Relaxed structures from a DFT study of CCO adsorbed on Ru(10-11)

They can include metastable forms and reference structures, such as a clean host or a free molecule. Learned potentials proposed many of the starting structures, and made any amorphous part.

A slab (C2ORu56), relaxed in rev-vdW-DF2 with the first 28 atoms held:
59
Lattice="9.7555 0 0 -4.8777 9.4871 0 0 0 22.5" pbc="T T F"
Ru 3.493 0 6
Ru 8.371 1.355 6
Ru 3.493 2.711 6
Ru -1.385 4.066 6
Ru 3.493 5.421 6
Ru -1.385 6.777 6
Ru 3.493 8.132 6
Ru 0.866 0 6.343
Ru 5.743 1.355 6.343
Ru 0.866 2.711 6.343
Ru 5.744 4.066 6.343
Ru 0.866 5.421 6.343
Ru 5.744 6.777 6.343
Ru 0.866 8.132 6.343
Ru 7.241 0 8.058
Ru 2.363 1.355 8.058
Ru 7.241 2.711 8.058
Ru 2.363 4.066 8.058
Ru -2.515 5.421 8.058
Ru 2.363 6.777 8.058
Ru -2.515 8.132 8.058
Ru 4.614 0 8.401
Ru -0.264 1.355 8.401
Ru 4.614 2.711 8.401
Ru -0.264 4.066 8.401
Ru 4.614 5.421 8.401
Ru -0.264 6.777 8.401
Ru 4.614 8.132 8.401
Ru 1.226 0.009 10.14
Ru 6.107 4.072 10.139
Ru 1.226 5.426 10.141
Ru 1.225 8.14 10.142
Ru 6.095 1.361 10.154
Ru 1.219 2.72 10.155
Ru 6.107 6.784 10.165
Ru 3.469 1.366 10.486
Ru 8.347 2.711 10.487
Ru 3.477 4.079 10.494
Ru -1.403 5.421 10.478
Ru 3.469 6.781 10.458
Ru -1.403 8.145 10.479
Ru 3.476 9.484 10.495
Ru 5.003 0.004 12.146
Ru 0.13 1.37 12.145
Ru 5.008 2.711 12.145
Ru 0.128 4.075 12.144
Ru 0.129 6.78 12.13
Ru 5.012 5.446 12.185
Ru 5.008 8.123 12.185
Ru 2.333 0.005 12.427
Ru 7.213 1.365 12.425
Ru 2.337 2.71 12.429
Ru 7.212 4.074 12.427
Ru -2.483 6.785 12.438
Ru 2.344 5.384 12.473
Ru 2.341 8.181 12.469
C 3.74 6.779 13.349
C 3.937 6.796 14.679
O 4.097 6.812 15.832

A slab (C2ORu56), relaxed in rev-vdW-DF2 with the first 28 atoms held:
59
Lattice="9.7555 0 0 -4.8777 9.4871 0 0 0 22.5" pbc="T T F"
Ru 3.493 0 6
Ru 8.371 1.355 6
Ru 3.493 2.711 6
Ru -1.385 4.066 6
Ru 3.493 5.421 6
Ru -1.385 6.777 6
Ru 3.493 8.132 6
Ru 0.866 0 6.343
Ru 5.743 1.355 6.343
Ru 0.866 2.711 6.343
Ru 5.744 4.066 6.343
Ru 0.866 5.421 6.343
Ru 5.744 6.777 6.343
Ru 0.866 8.132 6.343
Ru 7.241 0 8.058
Ru 2.363 1.355 8.058
Ru 7.241 2.711 8.058
Ru 2.363 4.066 8.058
Ru -2.515 5.421 8.058
Ru 2.363 6.777 8.058
Ru -2.515 8.132 8.058
Ru 4.614 0 8.401
Ru -0.264 1.355 8.401
Ru 4.614 2.711 8.401
Ru -0.264 4.066 8.401
Ru 4.614 5.421 8.401
Ru -0.264 6.777 8.401
Ru 4.614 8.132 8.401
Ru 1.229 2.717 10.139
Ru 6.104 4.07 10.141
Ru 6.103 6.785 10.142
Ru 1.226 8.141 10.141
Ru 1.217 0.006 10.154
Ru 6.096 1.365 10.155
Ru 1.229 5.428 10.165
Ru 8.347 0.011 10.486
Ru 3.469 1.356 10.487
Ru -1.401 2.724 10.494
Ru 3.474 4.066 10.478
Ru -1.409 5.426 10.458
Ru 3.474 6.789 10.479
Ru -1.402 8.129 10.496
Ru 5.008 0.015 12.145
Ru 0.13 1.355 12.145
Ru 5.006 2.72 12.144
Ru 5.006 5.425 12.13
Ru 5.003 8.136 12.146
Ru 0.134 4.091 12.184
Ru 0.13 6.767 12.186
Ru 2.336 0.009 12.426
Ru 7.215 1.355 12.429
Ru 2.334 2.718 12.427
Ru 2.394 5.429 12.438
Ru 2.333 8.137 12.427
Ru 7.221 4.028 12.472
Ru -2.537 6.826 12.469
C -1.138 5.424 13.348
C -0.946 5.412 14.68
O -0.791 5.402 15.833

A slab (C2ORu56), relaxed in rev-vdW-DF2 with the first 28 atoms held:
59
Lattice="9.7555 0 0 -4.8777 9.4871 0 0 0 22.5" pbc="T T F"
Ru 3.493 0 6
Ru 8.371 1.355 6
Ru 3.493 2.711 6
Ru -1.385 4.066 6
Ru 3.493 5.421 6
Ru -1.385 6.777 6
Ru 3.493 8.132 6
Ru 0.866 0 6.343
Ru 5.743 1.355 6.343
Ru 0.866 2.711 6.343
Ru 5.744 4.066 6.343
Ru 0.866 5.421 6.343
Ru 5.744 6.777 6.343
Ru 0.866 8.132 6.343
Ru 7.241 0 8.058
Ru 2.363 1.355 8.058
Ru 7.241 2.711 8.058
Ru 2.363 4.066 8.058
Ru -2.515 5.421 8.058
Ru 2.363 6.777 8.058
Ru -2.515 8.132 8.058
Ru 4.614 0 8.401
Ru -0.264 1.355 8.401
Ru 4.614 2.711 8.401
Ru -0.264 4.066 8.401
Ru 4.614 5.421 8.401
Ru -0.264 6.777 8.401
Ru 4.614 8.132 8.401
Ru 6.097 4.073 10.149
Ru 1.228 0.01 10.155
Ru 6.099 1.368 10.151
Ru 1.233 2.704 10.164
Ru 1.233 5.443 10.166
Ru 6.099 6.782 10.151
Ru 1.227 8.138 10.153
Ru 8.347 0.006 10.489
Ru 3.49 1.341 10.461
Ru -1.389 2.721 10.485
Ru 3.463 4.07 10.485
Ru -1.39 5.422 10.484
Ru 3.49 6.801 10.459
Ru -1.406 8.138 10.49
Ru 5.012 0.016 12.146
Ru 0.114 1.331 12.145
Ru 4.998 2.712 12.139
Ru 4.999 5.435 12.138
Ru 0.113 6.813 12.146
Ru 5.012 8.131 12.142
Ru 0.124 4.073 12.165
Ru 2.345 0.01 12.429
Ru 7.223 1.372 12.427
Ru 7.205 4.075 12.418
Ru -2.534 6.774 12.426
Ru 2.343 8.133 12.425
Ru 2.357 2.698 12.492
Ru 2.36 5.444 12.493
C 1.457 4.075 13.748
C 1.126 4.083 15.034
O 0.845 4.089 16.165

A slab (C2ORu56), relaxed in rev-vdW-DF2 with the first 28 atoms held:
59
Lattice="9.7555 0 0 -4.8777 9.4871 0 0 0 22.5" pbc="T T F"
Ru 3.493 0 6
Ru 8.371 1.355 6
Ru 3.493 2.711 6
Ru -1.385 4.066 6
Ru 3.493 5.421 6
Ru -1.385 6.777 6
Ru 3.493 8.132 6
Ru 0.866 0 6.343
Ru 5.743 1.355 6.343
Ru 0.866 2.711 6.343
Ru 5.744 4.066 6.343
Ru 0.866 5.421 6.343
Ru 5.744 6.777 6.343
Ru 0.866 8.132 6.343
Ru 7.241 0 8.058
Ru 2.363 1.355 8.058
Ru 7.241 2.711 8.058
Ru 2.363 4.066 8.058
Ru -2.515 5.421 8.058
Ru 2.363 6.777 8.058
Ru -2.515 8.132 8.058
Ru 4.614 0 8.401
Ru -0.264 1.355 8.401
Ru 4.614 2.711 8.401
Ru -0.264 4.066 8.401
Ru 4.614 5.421 8.401
Ru -0.264 6.777 8.401
Ru 4.614 8.132 8.401
Ru 1.229 0.006 10.139
Ru 6.104 1.36 10.141
Ru 6.103 4.074 10.142
Ru 1.226 5.431 10.14
Ru 1.23 2.718 10.165
Ru 6.094 6.782 10.154
Ru 1.219 8.142 10.155
Ru 8.354 0.013 10.494
Ru 3.474 1.355 10.478
Ru 8.346 2.715 10.458
Ru 3.474 4.079 10.479
Ru -1.402 5.418 10.496
Ru 3.469 6.788 10.486
Ru -1.409 8.133 10.487
Ru 5.006 0.009 12.144
Ru 5.006 2.714 12.13
Ru 5.003 5.425 12.146
Ru 0.13 6.792 12.145
Ru 5.008 8.132 12.145
Ru 0.134 1.38 12.185
Ru 0.13 4.057 12.185
Ru 2.334 0.008 12.427
Ru 2.394 2.719 12.438
Ru 2.333 5.427 12.427
Ru -2.542 6.786 12.425
Ru 2.337 8.131 12.429
Ru 7.221 1.318 12.473
Ru 7.218 4.115 12.469
C -1.137 2.714 13.349
C -0.942 2.722 14.68
O -0.784 2.731 15.832

A slab (C2ORu56), relaxed in rev-vdW-DF2 with the first 28 atoms held:
59
Lattice="9.7555 0 0 -4.8777 9.4871 0 0 0 22.5" pbc="T T F"
Ru 3.493 0 6
Ru 8.371 1.355 6
Ru 3.493 2.711 6
Ru -1.385 4.066 6
Ru 3.493 5.421 6
Ru -1.385 6.777 6
Ru 3.493 8.132 6
Ru 0.866 0 6.343
Ru 5.743 1.355 6.343
Ru 0.866 2.711 6.343
Ru 5.744 4.066 6.343
Ru 0.866 5.421 6.343
Ru 5.744 6.777 6.343
Ru 0.866 8.132 6.343
Ru 7.241 0 8.058
Ru 2.363 1.355 8.058
Ru 7.241 2.711 8.058
Ru 2.363 4.066 8.058
Ru -2.515 5.421 8.058
Ru 2.363 6.777 8.058
Ru -2.515 8.132 8.058
Ru 4.614 0 8.401
Ru -0.264 1.355 8.401
Ru 4.614 2.711 8.401
Ru -0.264 4.066 8.401
Ru 4.614 5.421 8.401
Ru -0.264 6.777 8.401
Ru 4.614 8.132 8.401
Ru 1.226 0.009 10.14
Ru 6.107 4.072 10.139
Ru 1.226 5.425 10.141
Ru 1.225 8.14 10.142
Ru 6.095 1.361 10.154
Ru 1.219 2.72 10.155
Ru 6.107 6.784 10.165
Ru 3.469 1.366 10.486
Ru 8.347 2.711 10.487
Ru 3.477 4.079 10.495
Ru -1.403 5.421 10.478
Ru 3.469 6.781 10.458
Ru -1.403 8.144 10.479
Ru 3.476 9.484 10.496
Ru 5.003 0.004 12.145
Ru 0.13 1.37 12.145
Ru 5.008 2.711 12.146
Ru 0.128 4.075 12.144
Ru 0.129 6.78 12.13
Ru 5.012 5.446 12.185
Ru 5.008 8.122 12.186
Ru 2.333 0.005 12.426
Ru 7.213 1.365 12.425
Ru 2.337 2.71 12.43
Ru 7.212 4.073 12.427
Ru -2.483 6.785 12.438
Ru 2.343 5.384 12.473
Ru 2.341 8.18 12.47
C 3.74 6.78 13.35
C 3.944 6.761 14.679
O 4.109 6.745 15.831
